Relaxed structures: amorphous Si94Ca6 oxynitride with 27% N

A learned potential made each cell by melting and quenching, and DFT then relaxed it at 0 K.

A cell of the glass, with its volume free (Ca2N18O47Si36), relaxed in r2SCAN+rVV10:
103
Lattice="11.1121 0 0 0 11.1121 0 0 0 11.1121" pbc="T T T"
Si 7.319 7.841 0.081
N 8.151 9.221 0.12
O 1.331 6.662 0.244
Ca 4.235 7.183 0.242
Si 9.701 9.634 0.346
O 5.556 2.501 0.477
O 10.545 8.215 0.512
O 9.589 1.933 0.818
N 1.02 1.646 0.923
Si 4.52 10.347 0.981
Si 1.992 3.03 1.131
Si 0.543 7.513 1.401
N 6.327 7.474 1.489
O 6.051 10.252 1.618
Si 10.705 1.059 1.699
N 10.352 10.512 1.735
O 1.156 4.26 1.77
O 3.674 0.328 1.878
Si 6.098 3.01 1.913
O 6.163 4.646 1.884
O 3.249 2.943 2.142
Si 9.16 2.747 2.159
O 9.64 4.296 2.203
N 4.206 8.801 2.229
O 7.6 2.648 2.286
Si 6.526 6.092 2.523
O 0.013 6.407 2.483
N 1.253 8.644 2.492
Si 5.911 8.868 2.491
Si 11.078 4.812 2.681
Si 3.757 1.596 2.872
O 8.009 6.414 3.141
Si 2.845 8.63 3.143
Si 10.92 9.621 3.081
N 10.162 1.81 3.239
N 5.367 2.08 3.281
O 5.336 6.135 3.675
N 9.881 8.512 3.787
O 2.872 7.151 3.966
Si 8.361 7.841 3.96
N 6.837 8.807 3.961
O 2.707 1.28 4.074
O 0.553 10.68 4.134
O 0.235 4.74 4.324
O 2.93 9.734 4.317
Si 6.331 1.537 4.607
N 7.849 1.09 4.729
Si 4.237 6.648 4.734
Ca 0.546 7.161 4.731
Si 2.054 11.039 4.654
Si 9.383 1.711 4.851
O 9.242 3.358 5.146
O 4.914 7.893 5.506
N 7.942 7.335 5.586
Si 6.501 8.273 5.623
Si 10.471 4.243 5.65
O 3.76 5.598 5.86
O 5.409 1.461 5.965
O 10.248 1.257 6.243
O 2.265 0 6.255
O 9.955 5.635 6.293
O 1.746 8.307 6.64
O 5.508 3.911 6.697
O 0.26 3.482 6.765
Si 8.974 6.849 6.812
O 10.194 7.971 6.855
Si 4.529 5.078 7.209
Si 2.204 9.848 7.243
Si 5.759 2.415 7.267
O 6.496 8.629 7.263
O 7.342 2.411 7.51
Si 10.744 2.166 7.558
Si 0.394 8.328 7.686
O 5.367 6.297 7.885
N 0.661 9.933 7.981
O 3.519 4.322 8.188
N 8.126 6.624 8.284
Si 6.517 7.375 8.334
O 3.464 9.824 8.275
O 9.555 2.689 8.511
O 5.082 2.084 8.725
N 0.567 1.477 8.819
Si 8.032 2.71 8.946
O 0.588 7.444 8.978
O 1.482 5.045 9.339
Si 0.475 10.92 9.282
O 7.85 4.21 9.557
Si 2.947 4.421 9.711
Si 8.578 5.655 9.683
Si 3.503 10.458 9.811
O 10.181 5.564 9.938
O 6.194 7.792 9.883
O 7.322 1.646 9.956
Si 0.566 6.168 9.957
N 1.99 0.012 10.107
Si 5.695 1.578 10.218
O 10.345 10.483 10.193
Si 1.519 1.652 10.303
N 4.819 0.171 10.525
N 2.501 3 10.576
O 3.886 5.268 10.634
O 8.008 6.363 11.002
O 3.657 9.3 10.986

A cell of the glass, with its volume free (Ca2N16O46Si34), relaxed in r2SCAN+rVV10:
98
Lattice="11.0828 0 0 0 11.0828 0 0 0 11.0828" pbc="T T T"
O 8.72 9.148 0.19
Si 7.392 1.411 0.403
O 8.995 1.718 0.364
O 4.437 0.089 0.546
Si 0.416 7.174 0.597
Si 1.258 10.152 0.712
Si 10.575 1.522 0.779
N 1.465 8.457 1.209
O 7.294 0.056 1.264
Si 3.15 7.977 1.28
N 10.936 10.905 1.311
O 6.742 2.576 1.414
Si 7.883 9.663 1.439
O 2.889 2.336 1.484
N 8.401 4.704 1.611
Si 3.65 0.863 1.669
O 3.254 6.39 1.661
O 10.353 6.805 1.674
O 6.54 8.778 1.683
O 2.471 10.852 2.105
O 10.741 2.313 2.234
Si 7.622 3.444 2.419
O 4.357 4.214 2.538
Si 9.379 5.841 2.501
O 5.572 6.654 2.724
N 3.884 8.729 2.714
Si 4.203 5.797 2.846
N 8.981 9.461 2.792
Si 3.61 2.849 2.926
Si 5.619 8.302 2.912
Si 10.514 10.322 2.93
O 4.474 1.425 2.976
O 10.36 4.879 3.334
Si 2.6 9.685 3.377
N 8.408 2.45 3.592
N 8.372 6.721 3.605
Si 10.07 2.04 3.668
O 6.798 4.272 3.737
N 0.882 9.767 3.756
O 10.198 0.464 3.991
Si 8.359 8.433 4.009
O 2.664 2.97 4.201
N 6.597 8.709 4.302
O 3.689 5.924 4.375
Si 7.482 5.658 4.615
O 10.676 2.929 4.907
Si 7.659 3.2 4.921
Si 10.248 4.51 4.909
O 2.971 10.167 4.891
O 9.423 8.586 5.234
Si 1.389 10.577 5.269
N 8.58 4.563 5.421
O 1.547 1.068 5.642
O 0.104 5.62 5.567
N 6.262 6.274 5.559
Si 2.518 2.384 5.745
O 6.504 2.476 5.685
Si 4.529 6.166 5.766
Si 6.106 8.015 5.809
O 4.491 7.803 6.102
O 4.012 1.999 6.243
O 0.556 9.816 6.419
Si 10.264 8.939 6.584
O 1.967 3.551 6.691
O 4.113 5.081 6.838
Si 5.474 2.109 6.908
O 6.978 8.645 6.948
Si 0.329 6.049 7.115
O 10.789 7.567 7.302
O 5.956 0.699 7.482
O 9.278 9.798 7.499
Si 2.74 4.669 7.697
N 1.847 6.112 7.719
O 10.486 4.89 7.847
O 5.667 3.207 8.083
Si 7.9 9.191 8.185
N 8.331 3.063 8.271
Si 9.453 4.095 8.722
O 8.499 7.801 8.851
Si 6.099 0.151 9.029
O 3.026 4.015 9.097
Ca 1.659 7.844 9.148
Si 6.893 3.039 9.158
O 4.557 10.595 9.207
N 7.193 10.086 9.306
N 6.548 1.568 10.018
O 9.543 4.691 10.221
O 6.936 4.287 10.292
O 10.619 7.782 10.402
Si 8.96 7.853 10.375
N 2.049 10.385 10.381
Si 3.705 10.185 10.485
O 0.443 2.148 10.792
Ca 1.853 3.84 10.847
Si 8.155 5.045 11.037
O 1.336 6.104 10.972
O 3.886 8.555 11.008
O 8.119 6.655 11.077

A cell of the glass, with its volume free (Ca2N18O47Si36), relaxed in r2SCAN+rVV10:
103
Lattice="11.1191 0 0 0 11.1191 0 0 0 11.1191" pbc="T T T"
Si 4.337 3.708 0.156
O 8.532 10.386 0.17
Si 5.015 0.971 0.356
O 6.006 10.841 0.6
O 7.629 8.161 0.686
Si 7.243 6.605 0.814
O 5.649 6.739 0.827
Si 0.537 2.817 0.943
N 5.39 2.586 0.973
Si 8.746 2.633 1.012
O 3.685 0.399 1.121
O 1.496 1.495 1.056
N 3.623 4.947 1.053
Si 1.748 7.597 1.076
O 3.419 7.37 1.229
Si 7.464 10.93 1.259
O 7.794 1.366 1.374
O 10.225 2.245 1.491
O 1.567 9.139 1.487
O 1.101 3.809 2.074
Si 2.578 0.997 2.153
N 7.975 3.606 2.183
Si 3.194 6.014 2.264
O 7.714 6.279 2.335
N 1.517 6.411 2.323
Si 6.351 2.971 2.428
O 10.114 5.279 2.534
O 7.244 10.428 2.809
Si 0.565 5.109 2.853
O 5.828 4.414 3.025
Si 8.57 5.011 2.952
O 1.727 0.001 3.119
O 3.238 2.143 3.094
Si 1.434 9.521 3.059
Ca 5.78 8.19 3.266
O 0.009 8.837 3.397
N 5.883 1.776 3.648
O 4.155 6.193 3.554
Si 6.291 0.099 4.006
O 2.581 8.892 3.992
N 4.915 10.302 4.097
Si 4.323 2.286 4.323
Si 5.285 5.215 4.334
O 0.981 4.854 4.389
O 8.513 5.098 4.585
O 8.965 7.654 4.653
Si 10.255 8.679 4.751
O 9.666 10.179 4.827
Si 3.747 9.513 4.978
N 4.509 3.898 5.069
N 6.305 6.375 5.181
O 7.258 0.036 5.332
Si 8.054 6.453 5.425
O 4.45 8.085 5.356
N 3.518 1.789 5.781
Si 0.783 4.464 5.941
O 0.243 8.341 5.91
Si 8.711 10.826 5.947
O 10.938 3.165 6.04
O 2.97 10.3 6.192
O 9.392 1.092 6.397
Si 3.67 3.397 6.457
Si 2.586 0.674 6.643
O 0.957 0.854 6.65
O 2.215 4.094 6.638
Si 5.405 7.469 6.559
N 0.108 5.768 6.728
O 6.756 8.4 6.684
Si 10.753 1.792 6.856
N 8.57 6.733 7.095
Si 0.732 7.335 7.101
O 8.794 9.748 7.169
N 4.817 6.054 7.567
O 2.269 7.323 7.565
Si 8.075 8.348 7.608
O 4.604 8.455 7.781
N 4.517 3.267 7.948
Si 9.971 6.051 7.87
O 2.899 1.079 8.259
Si 3.724 7.235 8.306
O 10.581 2.077 8.454
O 6.961 4.414 8.532
Si 5.343 4.709 8.509
N 10.805 7.469 8.46
N 9.612 4.728 8.845
Si 4.002 2.045 9.025
O 7.928 8.519 9.225
Si 10.275 3.295 9.575
O 0.773 9.762 9.573
Si 8.115 4.506 9.672
O 5.022 1.055 9.821
Si 0.187 8.315 9.849
Ca 1.106 0.755 9.865
O 3.676 7.1 9.91
N 4.989 4.849 10.164
O 3.332 2.745 10.362
N 8.733 3.107 10.485
N 0.507 3.215 10.481
O 1.168 7.319 10.747
Si 8.543 8.875 10.686
O 7.829 5.691 10.763
O 10.017 8.319 10.849
Si 4.345 6.188 11.088

A cell of the glass, with its volume free (Ca3N16O45Si33), relaxed in r2SCAN+rVV10:
97
Lattice="11.1974 0 0 0 11.1974 0 0 0 11.1974" pbc="T T T"
Si 10.565 0.613 0.319
O 1.756 3.401 0.28
Si 0.166 3.741 0.338
O 4.2 4.414 0.333
O 9.704 7.019 0.271
N 8.315 4.739 0.494
N 5.169 9.511 0.581
N 10.587 2.304 0.739
Si 6.902 9.306 0.701
N 2.186 9.291 0.843
Si 7.709 3.218 1.026
Si 9.444 5.75 1.294
O 1.367 6.75 1.283
O 10.785 4.816 1.445
O 7.225 7.889 1.442
O 6.119 3.361 1.504
Ca 5.483 1.017 1.613
Si 3.747 9.536 1.68
O 7.112 10.483 1.905
N 10.223 0.241 1.98
Si 1.896 7.957 2.128
Si 9.95 1.91 2.293
O 8.434 2.511 2.301
O 9.486 8.886 2.534
N 3.833 10.969 2.527
O 3.492 8.17 2.568
O 8.873 6.37 2.723
Si 8.225 7.869 2.717
Si 9.854 10.327 3.181
O 1.845 1.374 3.375
O 1.052 8.14 3.591
Si 7.181 10.292 3.556
O 10.574 2.303 3.734
Si 2.913 0.171 3.835
O 7.299 8.673 3.859
O 8.572 10.971 4.001
O 6.025 0.087 4.089
Si 0.845 2.135 4.384
O 10.844 10.147 4.42
O 2.203 10.129 4.648
Si 0.888 9.206 4.853
O 1.236 3.565 5.016
N 3.681 0.875 5.261
Si 5.355 0.582 5.509
O 0.869 1.12 5.713
O 6.039 2.002 5.926
Si 2.427 1.097 6.448
O 5.866 10.634 6.519
N 0.662 8.995 6.633
Si 1.231 3.768 6.661
O 2.187 5.058 6.955
Ca 10.119 1.29 7.195
O 2.241 2.524 7.192
O 4.698 3.963 7.158
O 3.303 8.565 7.19
Si 5.578 2.644 7.345
N 10.921 3.675 7.354
O 2.376 11.06 7.469
Si 2.035 9.468 7.572
O 5.805 8.317 7.695
Si 3.51 4.804 7.862
Si 6.335 9.855 7.862
O 4.55 1.526 7.993
O 4.196 6.22 8.099
Si 4.369 7.781 8.124
O 7.902 9.599 8.062
O 6.901 2.876 8.222
Si 10.94 9.052 8.252
O 10.146 10.501 8.369
O 7.921 0.654 8.646
Si 10.111 3.996 8.762
O 8.761 4.904 8.927
O 9.436 2.522 9.103
N 10.093 7.909 9.096
N 1.309 9.228 9.135
O 2.918 4.188 9.247
N 5.562 10.63 9.225
Si 7.847 2.113 9.326
Si 8.66 10.497 9.314
Si 4.427 0.804 9.457
O 4.092 8.221 9.668
O 7.563 6.848 9.991
O 11.063 4.443 10.064
O 6.204 4.629 10.061
Si 7.69 5.257 10.124
N 3.308 10.875 10.149
Si 8.848 7.827 10.208
Si 4.556 9.669 10.212
Ca 0.715 6.956 10.435
O 9.367 0.238 10.553
N 4.403 2.193 10.569
N 8.047 9.337 10.609
Si 1.821 10.157 10.588
Si 3.167 3.517 10.703
O 0.742 0.132 10.861
N 7.195 2.325 10.858
Si 5.552 3.495 11.088

A cell of the glass, with its volume free (Ca2N18O47Si36), relaxed in r2SCAN+rVV10:
103
Lattice="11.7202 0 0 0 11.7202 0 0 0 11.7202" pbc="T T T"
N 7.371 1.815 0.211
Ca 1.83 11.361 0.244
Si 11.27 2.078 0.252
Si 9.648 8.444 0.252
O 1.929 4.683 0.366
Si 10.358 11.128 0.402
O 2.135 7.4 0.531
O 1.203 2.092 0.683
O 5.857 4.053 0.685
O 6.38 6.568 0.951
O 10.009 2.276 1.196
Si 2.437 5.958 1.233
O 9.052 11.633 1.155
Si 8.505 1.488 1.298
O 3.998 5.773 1.48
O 11.511 10.675 1.541
Si 5.543 5.324 1.575
O 3.277 10.811 1.705
O 9.727 8.839 1.827
Si 10.958 9.548 2.626
O 1.735 6.184 2.68
O 8.13 1.766 2.859
O 0.381 8.466 2.867
Si 3.734 10.205 3.066
O 5.847 5.127 3.163
O 5.239 9.406 3.317
Si 1.605 7.611 3.455
N 2.978 8.615 3.525
O 10.508 10.24 3.988
O 10.482 1.224 4.082
Si 4.478 8.303 4.235
Si 8.876 1.662 4.274
N 3.653 11.134 4.545
Si 5.616 5.382 4.739
Si 10.191 11.533 4.922
O 1.315 7.174 4.99
N 5.002 6.957 5.055
O 4 2.015 5.191
N 8.582 0.121 5.265
O 4.402 4.513 5.394
Si 4.525 0.542 5.54
N 8.329 2.656 5.518
O 7.026 5.415 5.529
O 6.11 0.65 5.672
O 4.374 9.036 5.91
Si 3.199 10.327 5.992
Si 7.592 1.224 6.162
O 11.164 11.44 6.216
Si 4.098 3.196 6.291
Si 1.169 8.128 6.272
N 1.658 9.789 6.292
Ca 9.904 4.024 6.62
Si 5.241 7.732 6.594
N 11.272 8.597 6.612
Si 7.673 6.23 6.81
N 9.299 6.428 6.784
O 6.828 7.663 6.873
Si 0.086 10.188 6.97
N 3.848 11.48 7.028
O 2.717 2.915 7.126
O 5.4 3.115 7.245
O 0.019 6.173 7.478
Si 10.5 7.322 7.472
O 2.108 7.52 7.465
O 7.375 1.435 7.782
O 7.293 5.224 8.05
O 4.616 7.551 8.056
N 0.073 3.441 8.191
Si 1.761 3.461 8.338
O 2.345 5.012 8.304
Si 1.429 6.306 8.297
Si 6.133 2.273 8.444
O 11.612 10.49 8.576
Si 4.238 11.442 8.692
N 4.947 1.221 8.999
O 9.137 3.61 9.101
N 10.551 7.994 9.123
O 4.94 10.003 9.062
Si 7.697 4.458 9.423
Si 4.784 8.412 9.432
Si 10.768 3.848 9.459
N 6.487 3.303 9.771
O 10.471 5.421 9.784
Si 11.213 9.453 9.763
O 3.091 0.108 9.945
N 2.412 2.824 9.904
N 1.099 6.72 9.922
Si 3.736 1.706 10.109
Si 11.118 6.782 10.201
O 3.386 8.303 10.204
O 5.967 7.732 10.282
O 7.699 5.623 10.569
O 0.98 9.284 10.616
Si 1.932 7.931 10.745
N 11.518 3.333 10.897
N 10.144 9.839 11.053
Si 7.03 6.944 11.241
O 11.197 0.56 11.319
Si 1.492 3.342 11.287
O 4.562 2.116 11.432
Si 6.146 2.748 11.45
O 8.187 8.009 11.548
O 10.747 7.252 11.712

A cell of the glass, with its volume free (Ca2N16O44Si33), relaxed in r2SCAN+rVV10:
95
Lattice="10.8137 0 0 0 10.8137 0 0 0 10.8137" pbc="T T T"
O 7.983 9.792 0.256
N 3.775 1.213 0.494
Si 3.743 10.272 0.527
Si 7.839 0.498 0.711
O 9.081 1.604 0.678
N 9.587 7.658 0.73
Si 4.73 2.697 0.792
O 1.069 1.452 0.902
O 4.738 9.146 1.147
Si 4.925 7.496 1.216
O 1.43 4.746 1.288
Ca 7.158 5.043 1.329
O 2.33 10.042 1.328
O 3.819 3.862 1.497
N 6.203 2.857 1.579
Si 1.1 0.143 1.921
N 3.477 6.708 1.876
Si 2.856 5.043 1.963
N 6.201 7.058 2.218
Si 9.843 8.347 2.199
N 7.392 0.422 2.323
N 10.618 9.902 2.305
Si 6.612 1.852 2.815
O 10.778 7.423 3.161
O 8.506 8.746 3.169
N 1.064 0.782 3.524
O 5.268 1.206 3.507
O 2.654 5.161 3.598
Si 3.226 6.71 3.588
Si 7.803 10.141 3.575
O 6.448 4.974 3.65
Si 6.14 6.612 3.834
Si 10.605 10.463 3.927
N 7.516 2.662 4.123
N 9.064 0.277 4.408
O 6.377 9.876 4.422
O 4.591 6.703 4.477
O 2.243 7.611 4.465
O 10.409 2.695 4.615
Si 0.619 7.724 4.594
Si 1.04 1.92 4.758
Si 8.948 1.964 4.832
Si 6.389 3.802 4.797
Si 5.442 0.352 4.868
O 2.378 2.77 4.999
O 4.844 3.255 4.986
N 0.461 9.374 5.131
O 6.951 6.972 5.218
O 10.79 6.586 5.528
O 3.978 0.661 5.559
Si 3.728 2.295 5.839
O 6.382 0.998 5.996
O 0.94 0.994 6.137
O 6.447 4.626 6.212
Ca 4.015 5.142 6.311
O 8.735 2.038 6.445
O 9.224 8.4 6.499
Si 0.986 10.242 6.489
Si 7.09 6.115 6.663
Si 9.836 6.849 6.841
Si 7.505 1.232 7.095
N 8.583 5.906 7.265
O 2.289 9.777 7.316
N 3.689 2.933 7.354
O 5.8 6.619 7.707
Si 9.035 9.41 7.694
O 7.972 10.596 7.652
O 10.58 10.268 7.768
O 0.285 7.02 7.89
O 6.792 2.193 8.131
N 3.205 7.46 8.372
O 3.972 5.122 8.688
Si 2.761 9.101 8.734
Si 3.783 3.495 8.899
Si 4.622 6.609 8.883
Si 1.505 7.072 8.91
O 8.874 8.526 9.004
O 9.95 1.694 9.078
Si 0.033 0.349 9.228
O 1.611 0.689 9.357
O 1.427 8.579 9.562
Si 6.627 2.493 9.684
O 3.742 9.894 9.72
O 1.442 5.739 9.762
N 2.347 3.23 9.938
N 5.111 3.173 9.972
O 7.962 3.427 10.065
Si 9.403 2.655 10.293
O 10.329 10.165 10.335
O 6.778 1.052 10.415
O 5.116 6.912 10.433
O 10.482 3.817 10.525
Si 1.195 4.364 10.547
Si 9.235 8.903 10.546
Si 2.236 1.65 10.58
